Relaxed structures from a DFT study of these cases:
- an O vacancy with added 2 H near the interface of amorphous Al2O3 on bixbyite In2O3(001)
- an O vacancy near the interface of amorphous Al2O3 on bixbyite In2O3(001)

They can include metastable forms and reference structures, such as a clean host or a free molecule. Learned potentials proposed many of the starting structures, and made any amorphous part.

A periodic cell (Al44H2In48O137), relaxed in r2SCAN:
231
Lattice="10.1571 0 0 0 10.1571 0 0 0 26.5713" pbc="T T T"
O 6.497 4.038 0.116
O 1.967 4.518 0.261
O 3.884 9.479 0.345
In 2.682 7.774 0.944
In 7.881 2.702 1.111
In 0.09 4.967 1.067
In 7.602 7.759 1.134
In 0.214 9.834 1.058
In 5.294 0.581 1.244
In 2.708 2.793 1.23
In 5.345 5.439 1.247
O 9.317 1.247 2.087
O 1.201 6.443 2.131
O 6.312 9.103 2.127
O 4.204 4.039 2.224
O 4.008 6.798 2.331
O 1.722 9.174 2.405
O 3.664 1.345 2.542
O 8.743 4.143 2.472
O 6.792 6.344 2.516
O 9.075 8.664 2.459
O 6.506 1.749 2.62
O 1.372 3.64 2.675
In 7.829 0.128 3.317
In 2.657 5.251 3.309
In 0.482 7.768 3.642
In 9.977 2.682 3.675
In 5.519 7.767 3.662
In 4.918 2.685 3.76
In 2.662 0.162 3.985
In 7.792 5.233 4.052
O 1.348 1.71 4.827
O 6.443 3.688 4.822
O 9.105 6.819 4.793
O 4.003 8.733 4.75
O 6.791 9.2 4.847
O 8.741 1.278 4.863
O 3.656 4.147 4.902
O 1.73 6.364 4.873
O 6.319 6.447 5.23
O 1.249 9.118 5.202
O 4.097 1.343 5.274
O 9.207 4.039 5.253
In 0.153 0.504 6.218
In 2.683 2.714 6.221
In 7.776 2.705 6.225
In 5.22 4.908 6.236
In 0.157 5.594 6.214
In 2.671 7.786 6.209
In 7.755 7.788 6.204
In 5.228 9.974 6.202
O 6.334 1.372 7.18
O 1.265 4.057 7.199
O 4.097 6.449 7.19
O 9.182 9.129 7.169
O 8.732 6.367 7.544
O 3.639 9.216 7.537
O 1.714 1.29 7.578
O 9.112 1.737 7.638
O 6.798 4.132 7.554
O 1.339 6.826 7.64
O 6.409 8.762 7.616
O 4.022 3.672 7.669
In 7.748 0.178 8.398
In 2.682 5.253 8.429
In 4.861 7.804 8.743
In 0.494 2.715 8.758
In 5.567 2.712 8.774
In 9.953 7.795 8.751
In 2.676 0.175 9.101
In 7.769 5.256 9.086
O 6.416 6.836 9.813
O 4.008 1.745 9.925
O 9.108 3.671 9.871
O 1.329 8.768 9.882
O 8.724 9.228 9.922
O 6.783 1.287 9.95
O 1.709 4.141 9.975
O 3.634 6.393 9.96
O 1.244 1.376 10.348
O 6.364 4.074 10.3
O 9.2 6.447 10.319
O 4.09 9.161 10.314
In 5.18 0.546 11.334
In 2.669 2.698 11.338
In 7.767 2.721 11.284
In 0.132 4.889 11.297
In 5.252 5.62 11.276
In 2.685 7.827 11.296
In 7.727 7.814 11.255
In 0.115 10.014 11.295
O 4.133 4.05 12.168
O 6.285 9.154 12.233
O 1.237 6.436 12.34
O 9.16 1.383 12.37
O 8.743 4.123 12.648
O 6.825 6.392 12.561
O 9.091 8.789 12.628
O 1.679 9.199 12.647
O 6.395 1.844 12.662
O 1.331 3.658 12.736
O 4.028 6.876 12.688
O 3.599 1.306 12.828
In 7.67 0.135 13.432
In 2.725 5.278 13.389
In 0.401 7.764 13.775
In 4.857 2.736 13.865
In 9.983 2.73 13.917
In 5.545 7.728 13.914
In 7.87 5.301 14.149
In 2.557 0.055 14.28
O 3.67 4.134 14.811
O 8.929 6.987 14.832
O 6.992 8.948 14.902
O 4.204 9.075 14.93
H 6.925 3.425 14.951
O 1.058 1.417 15.067
O 6.106 5.911 15.057
O 8.679 1.105 15.197
O 5.784 1.335 15.247
O 2.157 6.286 15.281
O 9.247 4.117 15.374
O 1.091 8.91 15.435
Al 7.282 2.024 15.793
Al 8.081 8.094 15.943
Al 4.782 0.141 16.072
Al 10.149 0.19 16.086
O 3.324 1.135 16.259
Al 3.011 4.895 16.31
O 1.528 3.852 16.403
Al 1.91 2.092 16.714
Al 0.004 4.765 16.728
Al 5.8 5.405 16.696
Al 1.621 7.252 16.707
O 9.155 9.103 16.943
O 4.622 4.085 17.092
H 4.881 6.644 17.119
O 0.007 6.513 17.177
O 7.169 7.54 17.328
O 7.425 4.926 17.42
O 0.635 1.087 17.53
O 5.572 9.835 17.55
O 7.309 2.048 17.553
O 2.643 6.008 17.725
O 1.464 8.479 18.037
O 9.723 3.965 18.336
Al 7.951 3.489 18.387
Al 9.868 8.198 18.394
O 2.442 2.793 18.456
Al 4.176 3.193 18.54
Al 7.744 6.343 18.453
Al 5.834 8.2 18.514
Al 6.5 0.759 18.699
O 4.127 7.948 19.03
Al 0.766 0.734 19.274
Al 1.088 3.613 19.347
O 4.995 1.779 19.352
Al 3.291 6.182 19.414
O 6.302 6.574 19.4
Al 2.595 8.701 19.381
O 8.991 6.995 19.52
O 6.835 9.335 19.54
O 4.29 4.558 19.649
O 9.748 9.575 19.618
O 6.912 3.877 19.721
O 2.456 0.265 19.761
O 7.676 1.393 20.039
O 0.3 2.215 20.169
O 1.887 4.868 20.297
O 2.082 7.321 20.34
Al 5.955 5.303 20.586
Al 8.215 9.826 20.649
Al 3.932 1.01 20.763
Al 6.497 2.541 20.913
O 4.298 6.242 21.225
Al 8.579 6.792 21.303
Al 3.704 4.243 21.43
O 3.108 2.476 21.511
Al 9.285 2.266 21.581
O 5.532 1.212 21.731
O 7.325 5.661 21.735
Al 1.661 6.162 21.679
O 5.46 3.933 21.788
O 7.888 8.378 21.811
O 3.735 9.488 21.768
O 9.174 0.534 22.014
O 10.056 6.109 22.043
O 7.769 2.937 22.098
Al 3.996 7.712 22.186
O 0.164 3.382 22.529
O 2.52 4.668 22.728
Al 1.848 2.851 22.825
O 1.499 0.967 22.938
O 2.417 7.344 22.885
Al 6.94 4.232 23.076
Al 2.94 10.146 23.201
Al 0.01 0.073 23.394
Al 9.958 4.94 23.429
Al 6.941 8.3 23.354
Al 5.734 1.187 23.476
O 5.221 7.744 23.491
O 0.117 8.567 23.95
O 6.904 10.026 23.986
O 4.113 0.92 24.121
O 6.171 2.73 24.161
O 8.428 4.657 24.18
O 6.124 5.393 24.161
O 7.953 7.369 24.434
O 1.684 3.133 24.609
O 0.862 5.863 24.577
Al 1.765 7.709 24.554
O 2.497 9.359 24.663
O 9.504 1.054 24.78
Al 4.837 6.367 24.886
Al 2.342 4.86 25.141
O 4.123 4.594 25.318
Al 7.487 5.787 25.265
Al 7.934 0.36 25.374
Al 9.451 7.771 25.39
O 3.146 6.821 25.459
Al 0.481 2.247 25.575
Al 5.284 3.277 25.574
Al 3.239 0.479 25.749
O 6.029 6.741 26.284
O 0.881 8.075 26.323
O 8.614 9.15 26.302
O 4.233 2.015 26.43
O 1.603 1.17 26.534
O 6.954 1.182 26.517
O 8.796 6.341 26.541
O 9.602 3.227 26.552

A periodic cell (Al44H2In48O137, charge +2), relaxed in r2SCAN:
231
Lattice="10.1571 0 0 0 10.1571 0 0 0 26.5713" pbc="T T T"
O 6.51 4.055 0.108
O 1.977 4.533 0.29
O 3.889 9.483 0.345
In 2.685 7.785 0.952
In 7.886 2.711 1.108
In 0.09 4.976 1.083
In 7.608 7.768 1.14
In 0.218 9.845 1.063
In 5.3 0.585 1.243
In 2.712 2.794 1.24
In 5.354 5.444 1.253
O 9.318 1.256 2.087
O 1.201 6.452 2.139
O 6.315 9.11 2.132
O 4.211 4.044 2.227
O 4.011 6.803 2.332
O 1.723 9.181 2.409
O 3.67 1.346 2.544
O 8.744 4.148 2.478
O 6.796 6.353 2.522
O 9.076 8.674 2.466
O 6.511 1.758 2.618
O 1.376 3.643 2.685
In 7.827 0.135 3.312
In 2.658 5.258 3.301
In 0.479 7.774 3.641
In 9.975 2.686 3.67
In 5.516 7.774 3.656
In 4.921 2.686 3.754
In 2.662 0.166 3.98
In 7.79 5.236 4.049
O 1.343 1.71 4.826
O 6.438 3.693 4.829
O 9.104 6.822 4.803
O 4.003 8.736 4.755
O 8.737 1.28 4.866
O 3.653 4.153 4.902
O 1.73 6.363 4.878
O 6.788 9.209 4.855
O 6.315 6.453 5.234
O 1.247 9.118 5.207
O 4.096 1.349 5.278
O 9.2 4.041 5.26
In 0.145 0.503 6.2
In 2.677 2.718 6.2
In 7.769 2.705 6.21
In 5.212 4.914 6.219
In 0.154 5.597 6.199
In 2.668 7.787 6.195
In 7.748 7.792 6.191
In 5.224 9.975 6.19
O 6.327 1.37 7.188
O 1.256 4.06 7.199
O 4.097 6.451 7.198
O 9.175 9.133 7.173
O 3.638 9.213 7.54
O 1.702 1.297 7.574
O 9.095 1.739 7.641
O 6.786 4.133 7.563
O 8.723 6.374 7.558
O 1.334 6.829 7.645
O 6.409 8.755 7.633
O 4.009 3.677 7.668
In 7.743 0.179 8.38
In 2.673 5.255 8.401
In 0.478 2.718 8.725
In 5.559 2.719 8.743
In 4.856 7.802 8.729
In 9.94 7.797 8.725
In 2.664 0.173 9.069
In 7.759 5.255 9.072
O 3.999 1.751 9.911
O 9.106 3.677 9.877
O 6.397 6.832 9.871
O 1.31 8.771 9.875
O 8.708 9.234 9.931
O 6.78 1.295 9.956
O 1.698 4.148 9.973
O 3.62 6.382 9.96
O 1.225 1.379 10.339
O 6.354 4.078 10.318
O 9.177 6.45 10.342
O 4.074 9.158 10.315
In 7.729 7.806 11.237
In 5.179 0.557 11.265
In 2.637 2.696 11.288
In 7.765 2.727 11.258
In 0.142 4.895 11.268
In 5.218 5.606 11.253
In 2.656 7.821 11.255
In 0.108 10.009 11.265
O 4.097 4.036 12.159
O 6.287 9.181 12.196
O 1.226 6.428 12.345
O 9.168 1.391 12.377
O 8.741 4.137 12.644
O 9.079 8.774 12.629
O 1.667 9.194 12.643
O 6.411 1.86 12.685
O 6.752 6.414 12.693
O 4.011 6.884 12.669
O 3.565 1.27 12.798
O 1.357 3.66 12.767
In 7.697 0.141 13.386
In 2.735 5.277 13.386
In 4.785 2.678 13.775
In 0.418 7.776 13.762
In 5.474 7.893 13.774
In 9.999 2.729 13.897
In 7.976 5.413 14.089
In 2.52 0.059 14.275
O 3.938 4.275 14.818
O 8.93 7.045 14.88
O 6.958 8.961 14.871
O 4.175 9.085 14.949
O 1.024 1.405 15.084
O 8.666 1.036 15.218
O 5.751 1.36 15.24
O 2.167 6.257 15.244
H 6.788 3.476 15.3
O 9.201 4.114 15.344
O 6.074 5.976 15.404
O 1.082 8.896 15.44
Al 7.276 1.845 15.87
Al 8.061 8.172 15.946
Al 0.005 0.15 16.119
Al 4.753 0.157 16.088
H 6.352 6.643 16.107
O 3.299 1.141 16.245
O 1.563 3.837 16.332
Al 3.049 4.877 16.279
Al 6.033 4.501 16.405
Al 1.885 2.076 16.741
Al 0.007 4.711 16.717
Al 1.662 7.221 16.693
O 9.134 9.076 16.991
O 4.588 3.937 17.15
O 0.087 6.437 17.167
O 7.031 7.488 17.222
O 7.475 4.783 17.426
O 5.614 9.855 17.531
O 0.62 1.056 17.551
O 7.285 2.024 17.585
O 2.852 6.05 17.637
O 1.464 8.446 18.018
O 9.756 3.884 18.311
Al 7.635 6.274 18.384
Al 9.883 8.151 18.422
O 2.39 2.774 18.455
Al 8.02 3.376 18.507
Al 4.112 3.126 18.631
Al 5.839 8.247 18.569
Al 6.475 0.765 18.745
O 4.131 7.975 18.933
Al 0.763 0.717 19.31
O 6.214 6.551 19.321
O 4.96 1.722 19.36
Al 1.072 3.595 19.384
Al 3.304 6.164 19.421
O 8.901 6.958 19.436
Al 2.606 8.704 19.353
O 6.846 9.345 19.559
O 9.758 9.537 19.638
O 6.906 3.88 19.733
O 4.266 4.519 19.68
O 2.454 0.256 19.759
O 7.685 1.426 20.013
O 0.286 2.2 20.197
O 1.846 4.92 20.212
O 2.112 7.33 20.313
Al 5.951 5.32 20.595
Al 8.238 9.833 20.677
Al 3.945 0.982 20.803
Al 6.524 2.559 20.96
O 4.324 6.272 21.188
Al 8.583 6.793 21.276
O 3.125 2.471 21.508
Al 3.747 4.217 21.462
O 5.564 1.217 21.74
Al 9.326 2.275 21.651
O 7.322 5.683 21.705
Al 1.671 6.167 21.661
O 5.485 3.943 21.806
O 7.901 8.378 21.799
O 3.75 9.496 21.769
O 9.18 0.538 22.027
O 10.062 6.12 22.012
O 7.804 2.958 22.11
Al 4.011 7.715 22.2
O 0.195 3.41 22.541
O 2.522 4.681 22.662
Al 1.871 2.863 22.846
O 1.506 0.978 22.933
O 2.423 7.352 22.868
Al 6.958 4.238 23.107
Al 2.943 10.148 23.21
Al 0.025 0.072 23.414
Al 9.971 4.97 23.431
Al 6.957 8.302 23.361
Al 5.746 1.185 23.497
O 5.234 7.753 23.49
O 0.125 8.566 23.949
O 6.923 10.03 23.985
O 4.117 0.929 24.116
O 6.181 2.74 24.159
O 8.443 4.676 24.176
O 6.139 5.411 24.158
O 7.968 7.375 24.437
O 1.708 3.158 24.618
O 0.887 5.874 24.565
Al 1.771 7.709 24.553
O 2.501 9.361 24.665
O 9.516 1.071 24.778
Al 4.849 6.371 24.896
Al 2.356 4.889 25.188
O 4.135 4.598 25.309
Al 7.495 5.796 25.281
Al 7.947 0.371 25.38
Al 9.46 7.783 25.403
O 3.152 6.818 25.455
Al 0.495 2.267 25.581
Al 5.291 3.279 25.582
Al 3.241 0.486 25.757
O 6.037 6.749 26.289
O 0.891 8.079 26.323
O 8.626 9.163 26.307
O 4.237 2.02 26.431
O 1.609 1.18 26.534
O 6.954 1.197 26.509
O 8.805 6.351 26.548
O 9.61 3.245 26.552

A periodic cell (Al44H2In48O137, charge +2), relaxed in r2SCAN:
231
Lattice="10.1571 0 0 0 10.1571 0 0 0 26.5713" pbc="T T T"
O 6.457 3.994 0.11
O 1.984 4.49 0.295
O 3.868 9.434 0.352
In 2.663 7.746 0.965
In 7.868 2.681 1.124
In 0.088 4.938 1.098
In 0.21 9.817 1.079
In 5.343 5.425 1.249
In 7.625 7.73 1.162
In 5.276 0.534 1.271
In 2.689 2.75 1.276
O 9.307 1.232 2.091
O 1.194 6.424 2.142
O 6.316 9.068 2.132
O 4.202 4.013 2.226
O 4.008 6.774 2.331
O 1.717 9.153 2.419
O 8.73 4.121 2.482
O 6.789 6.318 2.514
O 9.079 8.647 2.475
O 3.66 1.313 2.562
O 6.497 1.721 2.628
O 1.356 3.626 2.692
In 7.825 0.112 3.332
In 2.659 5.232 3.322
In 9.967 2.66 3.697
In 0.483 7.75 3.663
In 5.515 7.746 3.674
In 4.921 2.667 3.772
In 2.658 0.14 4.008
In 7.788 5.214 4.066
O 1.347 1.694 4.84
O 6.443 3.67 4.843
O 9.104 6.801 4.812
O 4.003 8.714 4.766
O 8.739 1.259 4.881
O 3.659 4.132 4.911
O 1.732 6.348 4.886
O 6.789 9.182 4.856
O 6.32 6.431 5.239
O 1.246 9.1 5.224
O 4.099 1.329 5.287
O 9.204 4.025 5.268
In 0.155 0.49 6.235
In 2.687 2.7 6.228
In 7.777 2.692 6.242
In 5.22 4.894 6.246
In 0.158 5.579 6.225
In 2.671 7.771 6.223
In 7.758 7.776 6.212
In 5.234 9.965 6.207
O 6.336 1.362 7.2
O 1.267 4.045 7.211
O 4.104 6.438 7.21
O 9.183 9.118 7.199
O 1.719 1.283 7.59
O 6.799 4.127 7.585
O 8.732 6.358 7.574
O 6.419 8.749 7.627
O 3.647 9.205 7.554
O 9.114 1.729 7.66
O 4.026 3.663 7.686
O 1.337 6.811 7.659
In 7.751 0.168 8.405
In 2.683 5.242 8.427
In 4.872 7.803 8.738
In 0.498 2.71 8.761
In 5.583 2.712 8.786
In 9.942 7.776 8.764
In 2.699 0.179 9.101
In 7.766 5.257 9.108
O 4.036 1.739 9.938
O 9.118 3.671 9.901
O 6.416 6.858 9.868
O 1.328 8.767 9.871
O 6.809 1.283 9.97
O 1.709 4.146 9.988
O 3.638 6.393 9.971
O 8.7 9.212 9.965
O 4.12 9.157 10.34
O 1.266 1.373 10.357
O 6.378 4.087 10.352
O 9.171 6.449 10.381
In 5.224 0.532 11.337
In 2.691 2.71 11.311
In 7.798 2.728 11.299
In 0.129 4.878 11.315
In 5.231 5.655 11.27
In 2.682 7.816 11.262
In 7.71 7.813 11.313
In 0.111 10.006 11.257
O 4.117 4.107 12.149
O 1.254 6.415 12.323
O 9.222 1.383 12.374
O 6.28 9.157 12.416
O 1.663 9.179 12.605
O 6.458 1.787 12.653
O 1.355 3.641 12.745
O 8.796 4.122 12.747
O 6.691 6.458 12.657
O 9.083 8.793 12.674
O 3.669 1.353 12.814
O 3.985 6.962 12.764
In 2.738 5.279 13.396
In 7.737 0.166 13.453
In 0.389 7.704 13.733
In 4.95 2.85 13.784
In 10.077 2.674 13.897
In 5.464 7.806 14.02
In 2.619 0.021 14.121
In 7.592 5.253 14.109
H 6.414 3.94 14.285
O 8.872 6.783 14.693
O 3.565 4.019 14.81
O 4.368 9.521 15.013
O 1.3 1.379 15.114
O 7.193 8.853 15.1
O 8.875 0.977 15.154
O 6.112 1.699 15.327
O 2.253 6.313 15.259
O 1.15 8.845 15.37
O 5.923 6.253 15.471
O 8.854 3.617 15.588
H 6.81 9.371 15.844
Al 7.746 2.142 15.89
Al 0.134 0.106 16.061
Al 4.914 0.633 16.144
Al 8.351 7.746 16.092
O 1.365 3.898 16.322
Al 2.977 4.886 16.264
Al 1.897 2.177 16.749
Al 9.925 4.664 16.724
Al 1.575 7.197 16.682
O 3.643 1.678 16.781
O 10.084 6.434 16.9
O 9.246 9.058 16.906
Al 5.835 5.485 17.054
O 4.576 4.232 17.153
O 5.956 10.015 17.317
O 0.689 1.045 17.512
O 7.571 5.006 17.512
O 7.274 7.587 17.491
O 7.536 2.046 17.621
O 2.714 6.057 17.687
O 1.427 8.421 18.023
Al 5.89 8.46 18.333
Al 4.07 2.964 18.356
O 9.681 3.968 18.391
O 2.269 2.871 18.474
Al 7.948 3.53 18.46
Al 9.865 8.424 18.458
Al 6.622 0.844 18.717
O 5.724 6.266 18.704
O 4.23 8.467 18.73
Al 7.625 6.381 18.78
Al 0.814 0.841 19.296
O 4.984 1.652 19.316
Al 2.654 8.737 19.27
Al 0.98 3.668 19.381
Al 3.127 5.95 19.435
O 9.129 7.164 19.439
O 6.876 9.369 19.535
O 6.667 3.735 19.592
O 4.095 4.304 19.703
O 9.751 9.733 19.659
O 2.436 0.278 19.768
O 7.7 1.428 20.119
O 0.28 2.261 20.227
O 1.667 5.035 20.178
Al 5.74 5.216 20.288
O 2.278 7.375 20.331
O 7.356 5.964 20.586
Al 3.964 0.918 20.742
Al 8.216 9.881 20.707
Al 6.485 2.549 20.936
O 4.376 6.272 21.014
Al 8.695 6.915 21.175
Al 3.778 4.036 21.496
Al 9.272 2.276 21.619
O 3.143 2.352 21.593
Al 1.644 6.158 21.66
O 5.563 1.22 21.757
O 5.532 3.998 21.805
O 7.91 8.387 21.823
O 3.757 9.49 21.765
O 7.784 3.074 22.05
O 10.009 6.104 22.035
O 9.121 0.564 22.092
Al 3.979 7.684 22.056
O 0.153 3.37 22.572
O 2.506 4.626 22.566
Al 1.829 2.805 22.846
O 2.432 7.296 22.851
O 1.47 0.94 22.965
Al 2.926 10.124 23.192
Al 6.869 4.014 23.264
Al 10.149 0.058 23.438
Al 9.939 4.924 23.439
O 5.207 7.708 23.394
Al 6.92 8.29 23.353
Al 5.694 1.101 23.502
O 0.117 8.539 23.942
O 6.15 5.415 24.039
O 6.885 9.991 24.013
O 4.082 0.898 24.138
O 6.143 2.647 24.207
O 8.394 4.631 24.167
O 7.958 7.356 24.402
O 0.879 5.821 24.544
Al 1.772 7.667 24.538
O 1.695 3.129 24.617
O 2.504 9.308 24.647
O 9.484 1.041 24.813
Al 4.822 6.32 24.821
O 4.135 4.531 25.217
Al 2.349 4.851 25.195
Al 7.467 5.808 25.246
Al 7.919 0.334 25.408
O 3.139 6.747 25.432
Al 9.45 7.761 25.395
Al 0.481 2.239 25.59
Al 5.228 3.194 25.637
Al 3.208 0.427 25.763
O 6.012 6.678 26.224
O 0.886 8.038 26.313
O 8.609 9.123 26.312
O 1.584 1.137 26.536
O 6.921 1.167 26.524
O 4.191 1.961 26.458
O 8.785 6.325 26.522
O 9.592 3.227 26.551

A periodic cell (Al44H2In48O137, charge +3, net moment 1 μB), relaxed in r2SCAN:
231
Lattice="10.1571 0 0 0 10.1571 0 0 0 26.5713" pbc="T T T"
O 6.504 4.062 0.088
O 1.991 4.517 0.321
O 3.888 9.483 0.331
In 2.685 7.791 0.954
In 7.886 2.719 1.108
In 0.091 4.973 1.096
In 7.613 7.764 1.146
In 0.22 9.848 1.067
In 5.299 0.58 1.24
In 5.351 5.449 1.244
In 2.717 2.771 1.262
O 9.317 1.258 2.086
O 1.203 6.449 2.138
O 6.315 9.106 2.133
O 4.222 4.038 2.228
O 4.012 6.801 2.331
O 1.724 9.178 2.412
O 8.745 4.145 2.483
O 6.797 6.346 2.52
O 9.08 8.672 2.468
O 3.679 1.332 2.553
O 6.515 1.755 2.616
O 1.378 3.633 2.7
In 7.827 0.132 3.315
In 2.666 5.25 3.303
In 0.479 7.765 3.643
In 9.977 2.674 3.683
In 5.519 7.765 3.662
In 4.93 2.68 3.757
In 2.669 0.151 3.989
In 7.787 5.224 4.056
O 1.348 1.69 4.835
O 9.107 6.81 4.811
O 4.008 8.725 4.769
O 8.739 1.264 4.878
O 6.444 3.674 4.854
O 3.662 4.141 4.909
O 1.732 6.349 4.88
O 6.795 9.198 4.864
O 6.318 6.438 5.242
O 1.248 9.1 5.214
O 4.112 1.337 5.285
O 9.195 4.025 5.27
In 0.147 0.479 6.208
In 2.689 2.699 6.202
In 7.772 2.686 6.23
In 5.218 4.895 6.231
In 0.155 5.581 6.2
In 2.668 7.771 6.198
In 7.755 7.777 6.199
In 5.236 9.967 6.199
O 6.332 1.353 7.24
O 1.262 4.04 7.188
O 4.101 6.436 7.204
O 9.181 9.112 7.207
O 1.715 1.274 7.579
O 6.784 4.112 7.602
O 8.721 6.348 7.578
O 6.419 8.742 7.642
O 3.647 9.194 7.554
O 9.097 1.71 7.654
O 4.019 3.656 7.69
O 1.333 6.81 7.655
In 7.748 0.157 8.406
In 2.676 5.236 8.386
In 0.487 2.693 8.709
In 4.863 7.793 8.72
In 9.928 7.76 8.747
In 5.576 2.71 8.787
In 2.684 0.154 9.076
In 7.756 5.233 9.101
O 4.043 1.711 9.932
O 9.107 3.631 9.876
O 1.699 4.128 9.948
O 6.393 6.835 9.891
O 1.31 8.742 9.882
O 6.808 1.261 10.04
O 3.626 6.373 9.959
O 8.684 9.203 9.979
O 1.249 1.344 10.337
O 6.381 4.06 10.408
O 9.138 6.425 10.384
O 4.099 9.135 10.352
In 2.661 2.691 11.235
In 0.13 4.843 11.246
In 2.667 7.778 11.242
In 0.109 9.979 11.248
In 5.221 0.504 11.329
In 7.827 2.677 11.309
In 5.197 5.65 11.255
In 7.684 7.788 11.297
O 4.044 4.123 12.109
O 1.233 6.364 12.274
O 9.261 1.342 12.44
O 6.263 9.15 12.417
O 1.646 9.12 12.63
O 1.365 3.58 12.719
O 8.848 4.065 12.682
O 6.609 6.46 12.74
O 9.08 8.709 12.661
O 3.691 1.378 12.771
O 6.512 1.809 12.837
O 3.918 6.918 12.793
In 7.796 0.085 13.413
In 2.634 5.213 13.406
In 4.921 2.945 13.645
In 0.385 7.614 13.698
In 2.621 0.062 14.025
In 10.136 2.688 13.991
In 7.579 5.071 13.96
In 5.363 7.768 14.049
O 8.873 6.604 14.674
O 3.609 4.048 14.854
O 7.163 8.745 15.037
O 4.327 9.536 14.973
O 1.219 1.15 15.096
O 8.736 0.84 15.242
O 2.16 6.268 15.257
O 8.503 3.555 15.404
O 0.879 8.61 15.474
O 5.838 2.009 15.587
O 5.086 6.324 15.831
H 6.779 9.232 15.805
Al 7.676 2.065 15.903
O 0.826 3.579 15.943
Al 8.433 7.714 15.984
H 5.46 2.763 16.139
Al 3.564 5.322 16.133
Al 0.049 10.14 16.134
Al 4.726 0.513 16.255
Al 9.624 4.508 16.625
Al 1.753 2.177 16.674
Al 1.434 7.06 16.711
O 3.505 1.635 16.755
O 9.825 6.307 17.049
O 9.113 8.977 17.065
O 4.823 4.15 17.184
Al 5.952 5.564 17.214
O 7.173 7.309 17.166
O 5.924 9.918 17.269
O 7.623 4.808 17.393
O 0.643 0.975 17.531
O 7.476 1.966 17.615
O 2.739 5.993 17.645
O 1.365 8.285 18.068
O 2.177 3.008 18.284
Al 3.994 3.002 18.344
Al 8.065 6.272 18.349
O 9.619 3.894 18.366
Al 5.968 8.276 18.365
Al 7.932 3.361 18.556
O 4.265 8.27 18.647
Al 9.839 8.41 18.604
Al 6.568 0.765 18.695
O 6.219 6.303 18.951
O 4.946 1.642 19.236
Al 2.7 8.673 19.225
Al 0.827 0.813 19.318
Al 0.94 3.682 19.346
Al 3.09 5.91 19.433
O 6.948 9.306 19.446
O 4.037 4.312 19.648
O 8.993 7.113 19.555
O 2.481 0.24 19.667
O 6.764 3.842 19.69
O 9.778 9.716 19.749
O 7.652 1.423 20.046
O 1.583 5.072 20.126
O 0.304 2.258 20.223
O 2.317 7.359 20.331
Al 5.949 5.325 20.522
Al 3.979 0.915 20.725
Al 8.207 9.903 20.737
Al 6.514 2.559 20.963
O 4.438 6.294 20.985
Al 3.795 4.017 21.428
Al 8.6 6.873 21.368
O 3.136 2.343 21.523
O 7.325 5.742 21.559
O 5.577 1.205 21.713
Al 9.341 2.304 21.686
Al 1.656 6.168 21.669
O 3.754 9.492 21.726
O 5.504 3.949 21.792
O 7.861 8.445 21.822
O 9.138 0.589 22.09
O 7.816 3.023 22.063
O 10.059 6.162 22.072
Al 4 7.683 22.063
O 2.535 4.633 22.482
O 0.198 3.423 22.581
Al 1.87 2.839 22.843
O 1.487 0.97 22.935
O 2.459 7.302 22.855
Al 6.944 4.221 23.12
Al 2.95 10.149 23.169
Al 0.019 0.077 23.439
O 5.197 7.744 23.418
Al 6.903 8.325 23.378
Al 5.728 1.184 23.484
Al 9.974 4.973 23.462
O 0.13 8.557 23.934
O 6.891 10.043 24.005
O 4.103 0.944 24.094
O 6.175 2.746 24.134
O 6.14 5.441 24.108
O 8.426 4.693 24.164
O 7.958 7.395 24.413
Al 1.789 7.702 24.543
O 1.736 3.166 24.612
O 0.931 5.847 24.557
O 2.514 9.353 24.628
O 9.516 1.075 24.8
Al 4.835 6.377 24.857
Al 2.369 4.887 25.238
O 4.14 4.593 25.258
Al 7.477 5.82 25.269
Al 7.938 0.384 25.39
Al 9.451 7.804 25.399
O 3.153 6.811 25.469
Al 0.509 2.277 25.584
Al 5.285 3.268 25.578
Al 3.238 0.481 25.737
O 6.028 6.746 26.26
O 0.892 8.086 26.31
O 8.615 9.172 26.308
O 4.234 2.017 26.423
O 1.613 1.177 26.527
O 6.942 1.221 26.504
O 9.615 3.261 26.543
O 8.803 6.363 26.527
